Relaxed point defects in Ca2GeO4 (I4/mmm)

Each is one defect in a periodic cell, named by the atoms that it adds and removes. Nearby atoms may have rearranged, and its site needn't be the most stable one. Unless it was free, the lattice is the bulk crystal's, which may come from another functional.

One interstitial Cl atom (Ca18ClGe9O36, charge -1), loosely relaxed in r2SCAN:
64
Lattice="-5.5955 -5.5955 -5.8533 -5.5955 5.5955 -5.8533 5.5955 -5.5955 -5.8533" pbc="T T T"
O -5.476 -5.615 -15.679
O -3.689 -7.458 -13.682
O -7.439 -3.646 -13.689
O -3.657 -3.598 -13.616
Ca -1.836 -5.628 -13.469
Ca -5.514 -1.874 -13.458
Ca -9.279 -1.801 -13.454
Ca -5.489 -5.659 -13.439
Ca -1.908 -1.874 -13.431
O -3.613 -5.597 -11.969
Ge -3.677 -7.44 -11.755
O -5.602 -3.877 -11.797
O -7.398 -1.867 -11.77
O -0.109 -9.364 -11.709
Ge -3.72 -3.752 -11.694
Ge -3.715 0.008 -11.67
O -1.834 -3.65 -11.623
O -3.913 -1.885 -11.616
O -1.862 -0.173 -11.596
O -1.833 -7.372 -11.543
Ca -1.895 -9.25 -10.073
Ca -9.231 -1.851 -10.059
Ca -1.866 -5.597 -10.041
Ca -5.811 -1.93 -10.031
Ca -1.411 -1.923 -9.96
O 0.163 -7.415 -9.895
O -3.81 -4.215 -9.888
O 0.118 -3.83 -9.871
O -7.435 -0.048 -9.865
O -3.816 0.581 -9.911
O -3.695 -7.451 -9.829
Cl -3.608 -1.775 -8.832
O 1.961 -5.697 -7.754
O -1.873 -5.598 -7.792
O -6.047 -1.976 -7.77
O -5.667 1.944 -7.79
O -1.255 -1.987 -7.744
Ca -3.754 0.417 -7.699
Ca -3.758 -3.975 -7.627
Ca 0.148 -3.77 -7.602
Ca 3.723 -3.796 -7.632
O 1.989 -3.691 -6.103
O -2.006 -0.029 -6.063
O 0.027 -5.538 -5.964
O -3.72 -2.07 -6.044
Ge -5.585 -1.884 -5.964
Ge -1.827 -1.883 -5.986
O -5.484 0.002 -6.032
Ge -1.842 1.839 -5.952
O -3.699 1.967 -5.953
O -3.701 -5.575 -5.895
Ge -1.817 -5.578 -5.901
Ge -5.566 1.863 -5.904
O -5.468 3.729 -5.866
Ge -5.591 5.586 -5.855
O -1.797 -3.734 -5.83
O 0.071 -1.781 -5.701
Ca -3.713 -3.678 -4.201
Ca -0.01 -3.622 -4.204
Ca -3.705 -0.074 -4.227
Ca -0.036 -0.041 -4.173
O -1.869 1.787 -4.057
O -1.936 -1.796 -4.049
O -0.05 -0.028 -1.897

One interstitial Cl atom (Ca18ClGe9O36, charge +1), loosely relaxed in r2SCAN:
64
Lattice="-5.5955 -5.5955 -5.8533 -5.5955 5.5955 -5.8533 5.5955 -5.5955 -5.8533" pbc="T T T"
Ge -5.597 -5.563 -17.453
O -7.305 -3.702 -13.544
O -3.896 -3.711 -13.544
Ca -5.595 -5.59 -13.382
Ca -1.858 -5.609 -13.379
Ca -5.6 -1.873 -13.366
Ca -9.26 -1.844 -13.375
Ca -1.935 -1.831 -13.375
O -1.847 -3.694 -11.869
O -1.861 -7.583 -11.767
O -3.645 -5.602 -11.707
Ge -3.705 -3.741 -11.665
O -3.725 -1.87 -11.65
Ge -0.004 -7.501 -11.571
Ge -3.738 -7.441 -11.646
O -7.476 -1.872 -11.643
Ge -7.448 -0.021 -11.615
Ge -3.75 -0.02 -11.617
O -5.599 -0.057 -11.496
O -5.596 -3.772 -11.421
O 0.001 -9.338 -11.228
Ca -1.794 -5.594 -9.996
Ca -1.802 -1.875 -9.998
Ca -5.596 -1.849 -10.028
O -0.006 -3.693 -9.872
O -3.659 -7.43 -9.763
O -3.413 -3.763 -9.813
O -0.003 -0.245 -9.766
O -7.595 -0.021 -9.751
O -3.607 -0.02 -9.752
O -0.004 -7.261 -9.737
Cl -5.598 -3.661 -7.988
O -5.6 -5.578 -7.753
O -5.598 -1.746 -7.75
O -5.591 1.779 -7.8
O -1.725 -5.591 -7.677
O 1.723 -5.592 -7.679
O -1.747 -1.918 -7.697
O 1.747 -1.909 -7.697
Ca -3.158 -3.762 -7.591
Ca 3.155 -3.761 -7.592
Ca -0.004 -3.716 -7.533
Ca -3.752 -0.012 -7.526
O -3.754 1.887 -6.003
O -5.595 3.77 -6.025
O -3.727 -5.518 -5.931
O 3.722 -5.516 -5.926
O -3.741 -1.974 -5.913
O -5.607 -0.029 -5.884
O -1.944 -0.007 -5.871
Ge -5.599 1.876 -5.924
O -1.735 -3.729 -5.751
O 1.724 -3.73 -5.759
Ge -1.861 -1.846 -5.794
Ge -1.894 1.854 -5.812
O -0.002 -1.762 -5.711
Ca -0.007 -0.038 -4.158
Ca -3.644 -3.736 -4.083
Ca 0 -3.702 -4.118
Ca 3.642 -3.737 -4.085
Ca -3.806 0 -4.146
Ca -3.798 3.72 -4.144
O -2.181 1.819 -3.96
O -1.943 -1.821 -3.911

One interstitial Cl atom (Ca18ClGe9O36, atomic moments summing to 0.9 μB), loosely relaxed in r2SCAN:
64
Lattice="-5.5955 -5.5955 -5.8533 -5.5955 5.5955 -5.8533 5.5955 -5.5955 -5.8533" pbc="T T T"
O -7.286 -3.714 -13.526
O -3.91 -3.718 -13.526
Ca -5.598 -5.576 -13.37
Ca -1.881 -5.574 -13.376
Ca -9.3 -1.882 -13.376
Ca -5.598 -1.881 -13.37
Ca -1.902 -1.88 -13.377
O -1.853 -3.718 -11.884
O -1.87 -7.524 -11.79
Ge -0.002 -11.181 -11.698
Ge -0.003 -7.476 -11.701
O -3.709 -5.6 -11.681
Ge -3.732 -7.447 -11.639
O -0.005 -5.587 -11.605
Ge -3.713 -3.733 -11.63
O -7.455 -1.864 -11.644
O -3.743 -1.864 -11.646
O -0.001 -1.872 -11.598
Ge -7.46 -0.013 -11.625
Ge -3.738 -0.013 -11.625
O -0.001 -9.33 -11.51
O -5.599 -0.003 -11.5
O -5.598 -3.751 -11.369
Ca -1.832 -9.328 -9.959
Ca -1.798 -5.61 -9.977
Ca -1.801 -1.858 -9.981
Ca -5.596 -1.751 -9.985
O -3.618 -7.443 -9.764
O -0.002 -7.419 -9.795
O -3.303 -3.743 -9.812
O -0.003 -3.737 -9.807
O -7.606 -0.005 -9.756
O -3.593 -0.003 -9.756
O -0.003 -0.041 -9.793
Cl -5.599 -3.735 -8.322
O -5.595 1.86 -7.769
O -1.723 -5.582 -7.678
O 1.719 -5.58 -7.679
O -1.731 -1.9 -7.69
O 1.728 -1.897 -7.689
O -5.599 -1.437 -7.719
Ca -3.243 -3.737 -7.576
Ca 3.241 -3.737 -7.576
Ca -0.004 -3.73 -7.513
Ca -3.72 0.023 -7.523
O -3.747 1.875 -6.027
O -3.727 -5.55 -5.946
O 3.721 -5.549 -5.944
O -3.73 -1.924 -5.939
Ge -5.599 1.867 -5.869
O -1.783 -3.729 -5.754
O 1.776 -3.73 -5.758
Ge -1.868 -1.851 -5.787
O -1.887 -0.005 -5.832
Ge -1.888 1.861 -5.777
O -0.002 -1.842 -5.682
Ca -3.767 -3.733 -4.106
Ca -0.002 -3.714 -4.109
Ca -0.005 -0.128 -4.13
Ca -3.802 -0.015 -4.126
Ca -3.799 3.737 -4.127
O -2.296 1.848 -3.959
O -1.985 -1.846 -3.911
O -0.005 -0.436 -1.865
